Relaxed structures: I41/amd Sn(101) on Pm-3m LuMg(110)

4 cells of Sn(101) on 4 of LuMg(110), with [1-3-1] along [1-12]; the film is strained by +3.4% and −3.0% in the plane and +0.3% along its normal. The learned potential PET-MAD placed the film on the substrate, for up to three pairs of terminations. DFT then relaxed up to 6 Å on each side of the interface, with the rest of the substrate held and the rest of the film rigid, and the same atoms of each slab alone.

The interface (Lu20Mg20Sn40), relaxed in r2SCAN+rVV10:
80
Lattice="7.4193 5.2462 0 -7.4193 5.2462 0 0 0 38.4" pbc="T T F"
Mg -1.853 2.622 7.013
Mg 1.856 2.622 7.013
Mg -1.853 7.869 7.013
Mg 1.857 7.869 7.013
Lu -7.416 5.245 7.232
Lu -3.707 5.245 7.232
Lu 0.003 5.245 7.232
Lu 3.713 5.245 7.232
Lu -3.711 2.623 9.62
Lu -0.001 2.623 9.62
Lu 3.709 2.623 9.62
Lu -0.001 7.87 9.62
Mg -5.563 5.245 9.746
Mg -1.854 5.245 9.746
Mg 1.856 5.245 9.746
Mg 5.566 5.245 9.746
Lu 0 0 12.276
Mg -1.855 2.623 12.276
Mg 1.855 2.623 12.276
Lu -3.71 5.246 12.276
Lu 0 5.246 12.276
Lu 3.71 5.246 12.276
Mg -1.855 7.869 12.276
Mg 1.855 7.869 12.276
Lu 3.702 7.818 14.725
Lu 0.021 2.641 14.794
Mg 1.821 5.276 14.849
Mg 5.572 5.271 14.826
Lu 3.689 2.687 14.897
Lu -0.024 7.902 14.851
Mg -5.429 5.248 14.979
Mg -1.989 5.24 14.997
Mg -1.92 2.727 17.255
Lu 3.715 5.284 17.35
Mg 2.06 7.962 17.317
Lu -0.045 5.494 17.419
Lu 0.036 10.465 17.36
Mg 1.708 2.725 17.5
Mg -1.918 7.977 17.541
Lu -3.773 5.386 18.216
Sn -0.542 3.547 19.666
Sn 5.604 5.152 19.708
Sn 1.885 5.503 19.732
Sn 0.511 8.321 19.722
Sn -3.362 2.568 19.959
Sn 3.455 2.993 19.985
Sn 1.139 0.872 20.081
Sn -1.583 6.364 20.227
Sn -3.989 5.005 21.728
Sn 0.03 2.4 22.368
Sn -1.909 9.092 22.37
Sn 1.708 6.124 22.5
Sn 4.627 6.686 22.775
Sn 1.031 8.974 22.913
Sn -1.123 5.181 22.952
Sn 2.936 2.467 23.081
Sn 0.379 0.764 25.028
Sn -3.33 3.387 25.028
Sn 2.234 4.698 25.028
Sn -1.475 7.321 25.028
Sn -0.429 3.563 25.895
Sn 5.135 4.874 25.895
Sn -4.139 6.186 25.895
Sn 1.426 7.497 25.895
Sn 2.723 3.205 27.831
Sn -0.987 5.828 27.831
Sn 4.577 7.139 27.831
Sn 0.868 9.763 27.831
Sn 0.064 2.078 28.725
Sn -3.646 4.702 28.725
Sn 1.919 6.013 28.725
Sn -1.791 8.636 28.725
Sn -0.587 4.462 30.578
Sn 4.977 5.773 30.578
Sn -4.297 7.085 30.578
Sn 1.268 8.396 30.578
Sn 0.471 0.638 31.394
Sn -3.238 3.261 31.394
Sn 2.326 4.573 31.394
Sn -1.383 7.196 31.394

The strained slab of I41/amd Sn(101) alone (Sn40), relaxed in r2SCAN+rVV10:
40
Lattice="7.4193 5.2462 0 -7.4193 5.2462 0 0 0 25.6" pbc="T T F"
Sn -4.23 6.275 6.906
Sn 1.355 7.571 6.878
Sn 5.067 5.05 7.119
Sn -0.518 3.793 7.235
Sn -3.183 2.521 7.734
Sn -1.341 6.53 7.732
Sn 2.462 3.73 7.757
Sn -6.815 5.004 7.772
Sn -3.784 4.851 9.62
Sn 1.776 6.121 9.581
Sn -0.045 2.075 9.666
Sn -1.906 8.743 9.716
Sn -0.868 4.996 10.437
Sn 2.827 2.42 10.513
Sn 4.653 6.347 10.468
Sn 1.002 8.941 10.522
Sn 0.383 0.729 12.413
Sn -3.326 3.352 12.413
Sn 2.238 4.664 12.413
Sn -1.472 7.287 12.413
Sn -0.425 3.528 13.28
Sn 5.139 4.84 13.28
Sn -4.135 6.151 13.28
Sn 1.429 7.463 13.28
Sn 2.726 3.17 15.216
Sn -0.983 5.793 15.216
Sn 4.581 7.105 15.216
Sn 0.872 9.728 15.216
Sn 0.068 2.044 16.11
Sn -3.642 4.667 16.11
Sn 1.922 5.979 16.11
Sn -1.787 8.602 16.11
Sn -0.583 4.427 17.963
Sn 4.981 5.739 17.963
Sn -4.293 7.05 17.963
Sn 1.272 8.362 17.963
Sn 0.475 0.604 18.779
Sn -3.234 3.227 18.779
Sn 2.33 4.538 18.779
Sn -1.38 7.162 18.779
